Relaxed surfaces of TiO2 (P21/m)

Miller indices refer to the conventional cell with roughly a = 4.9 Å, b = 3.0 Å, c = 19.6 Å, beta = 95.8°. A slab's termination, or an adsorbate's site, needn't be the most stable one. Unless it was free, the lattice is the bulk crystal's, which may come from another functional.

A (100) slab (48 O and 24 Ti atoms), relaxed in r2SCAN with the first 31 atoms held:
72
Lattice="2.9708 0 0 0 19.4578 0 0 0 29.455" pbc="T T F"
O 2.228 12.368 11.614
Ti 2.228 8.894 12.035
O 0.743 14.718 12.183
O 0.743 10.009 12.438
O 2.228 17.302 12.477
O 0.743 0.44 12.784
Ti 2.228 13.741 12.874
O 2.228 2.942 13.179
O 0.743 5.5 13.445
Ti 2.228 18.895 13.448
Ti 0.743 16.353 13.49
O 2.228 7.952 13.644
O 0.743 12.935 13.989
Ti 2.228 4.534 14.143
Ti 0.743 1.992 14.185
O 2.228 15.387 14.188
O 0.743 17.945 14.453
O 2.228 0.988 14.849
Ti 0.743 7.145 14.759
O 0.743 3.584 15.156
O 2.228 10.877 15.194
O 2.228 6.168 15.449
Ti 0.743 11.993 15.597
O 0.743 8.519 16.019
O 2.228 13.082 16.447
Ti 2.228 9.608 16.869
O 0.743 15.433 17.017
O 0.743 10.724 17.272
O 2.228 18.017 17.31
O 0.743 1.155 17.617
Ti 2.228 14.456 17.707
O 0.743 13.959 7.354
O 2.228 16.584 7.375
O 0.743 19.252 7.806
O 2.228 2.342 8.152
Ti 0.743 15.853 8.233
Ti 2.228 13.295 8.408
O 0.743 4.954 8.609
Ti 2.228 18.457 8.701
O 2.228 7.409 8.834
Ti 0.743 1.568 8.981
O 0.743 12.246 9.174
O 2.228 14.82 9.297
O 0.743 17.28 9.418
Ti 2.228 4.152 9.533
Ti 0.743 6.722 9.632
O 2.228 0.392 9.845
O 0.743 2.949 10.217
O 2.228 10.195 10.346
O 2.228 5.543 10.628
Ti 0.743 11.229 10.848
O 0.743 7.896 11.19
O 2.228 3.648 17.983
Ti 2.228 0.135 18.287
O 0.743 6.208 18.264
Ti 0.743 17.054 18.316
O 2.228 8.662 18.485
O 0.743 13.709 18.83
Ti 0.743 2.683 18.986
Ti 2.228 5.22 18.957
O 2.228 16.124 19.03
O 0.743 18.662 19.286
Ti 0.743 7.808 19.567
O 2.228 1.714 19.679
O 2.228 11.589 19.892
O 0.743 4.288 19.966
O 2.228 6.852 20.274
Ti 0.743 13 20.584
O 0.743 9.182 20.857
Ti 2.228 10.496 21.238
O 2.228 13.796 21.253
O 0.743 11.41 22.021

A (101) slab (48 O and 24 Ti atoms), relaxed in r2SCAN:
72
Lattice="2.9708 0 0 0 20.7431 0 0 0 27.4762" pbc="T T F"
O 2.228 7.451 6.737
O 0.743 5.008 7.247
Ti 0.743 6.886 7.626
O 2.228 2.412 7.701
O 2.228 10.996 8.234
O 0.743 20.635 8.236
Ti 2.228 4.471 8.455
Ti 0.743 1.834 8.714
O 2.228 18.096 8.765
O 0.743 8.597 8.894
O 2.228 6.187 8.979
Ti 0.743 11.98 9.018
O 0.743 15.567 9.278
O 0.743 3.648 9.442
O 2.228 13.209 9.377
Ti 2.228 20.098 9.374
Ti 2.228 9.477 9.626
Ti 0.743 17.538 9.847
O 2.228 1.125 9.926
O 0.743 10.769 10.319
Ti 2.228 14.978 10.341
O 0.743 19.344 10.468
O 2.228 16.784 10.959
O 2.228 8.698 11.328
O 0.743 14.334 11.534
O 0.743 6.269 11.875
O 2.228 3.742 12.398
Ti 0.743 8.207 12.6
O 2.228 12.297 12.716
Ti 2.228 5.555 12.844
O 0.743 1.213 12.867
Ti 0.743 13.414 13.187
O 2.228 19.422 13.392
O 0.743 9.877 13.496
Ti 0.743 3.14 13.637
O 2.228 7.505 13.567
Ti 2.228 0.502 13.839
O 0.743 16.88 13.909
O 2.228 14.508 13.981
O 0.743 4.963 14.084
Ti 2.228 10.971 14.29
O 2.228 2.429 14.609
Ti 0.743 18.83 14.632
O 0.743 12.088 14.76
Ti 2.228 16.178 14.876
O 0.743 20.643 15.078
O 2.228 18.116 15.601
O 2.228 10.051 15.942
O 0.743 15.687 16.149
O 0.743 7.601 16.517
O 2.228 5.041 17.008
Ti 0.743 9.407 17.135
O 2.228 13.616 17.157
O 0.743 2.517 17.55
Ti 2.228 6.847 17.629
Ti 0.743 14.908 17.851
O 2.228 20.737 18.035
Ti 0.743 4.287 18.102
O 0.743 11.176 18.099
O 2.228 8.818 18.198
Ti 2.228 12.405 18.459
O 0.743 18.198 18.498
O 2.228 15.788 18.582
O 0.743 6.289 18.711
Ti 2.228 1.808 18.762
Ti 0.743 19.914 19.022
O 2.228 3.75 19.24
O 0.743 13.389 19.242
O 0.743 1.23 19.775
Ti 2.228 17.499 19.85
O 2.228 19.377 20.229
O 0.743 16.934 20.739

A (100) slab (48 O and 24 Ti atoms), relaxed in r2SCAN:
72
Lattice="2.9708 0 0 0 19.4578 0 0 0 28.7722" pbc="T T F"
O 0.743 9.507 7.655
O 0.743 14.267 8.012
O 2.228 16.937 8.035
O 0.743 0.096 8.116
O 2.228 11.707 8.2
O 2.228 2.708 8.37
Ti 2.228 9.873 8.571
O 0.743 5.348 8.658
Ti 2.228 13.374 8.799
Ti 2.228 18.601 8.882
Ti 0.743 16.061 9.13
Ti 0.743 1.757 9.337
O 2.228 7.956 9.278
Ti 2.228 4.32 9.392
O 2.228 15.212 9.938
Ti 0.743 6.87 9.959
O 0.743 17.749 9.956
O 2.228 0.821 10.114
O 0.743 12.809 10.125
O 0.743 3.376 10.337
O 2.228 10.426 10.604
O 2.228 5.828 10.679
Ti 0.743 11.571 11.416
O 0.743 7.967 11.58
Ti 2.228 8.933 12.401
O 2.228 12.385 12.391
O 0.743 10.095 12.814
O 0.743 14.696 12.984
O 2.228 17.243 13.203
O 0.743 0.379 13.374
O 2.228 2.912 13.625
Ti 2.228 13.756 13.713
O 0.743 5.508 13.803
O 2.228 7.982 14
Ti 2.228 18.883 14.096
Ti 0.743 16.35 14.249
Ti 2.228 4.536 14.523
Ti 0.743 2.003 14.676
O 0.743 12.904 14.772
O 2.228 15.378 14.969
Ti 0.743 7.131 15.059
O 0.743 17.974 15.147
O 2.228 1.049 15.398
O 0.743 3.644 15.569
O 2.228 6.191 15.788
O 2.228 10.791 15.958
O 0.743 8.502 16.381
Ti 0.743 11.953 16.371
O 2.228 12.919 17.193
Ti 2.228 9.316 17.356
O 0.743 15.059 18.093
O 0.743 10.461 18.168
O 2.228 17.511 18.435
O 2.228 8.077 18.647
O 0.743 0.607 18.658
O 2.228 3.138 18.816
O 0.743 5.675 18.834
Ti 2.228 14.016 18.813
Ti 0.743 16.566 19.38
Ti 2.228 19.13 19.435
O 0.743 12.931 19.494
Ti 2.228 4.825 19.643
Ti 0.743 2.286 19.89
Ti 0.743 7.512 19.973
O 2.228 15.539 20.114
Ti 0.743 11.014 20.201
O 0.743 18.179 20.402
O 0.743 9.18 20.573
O 2.228 1.333 20.656
O 0.743 3.949 20.737
O 2.228 6.619 20.76
O 2.228 11.38 21.117
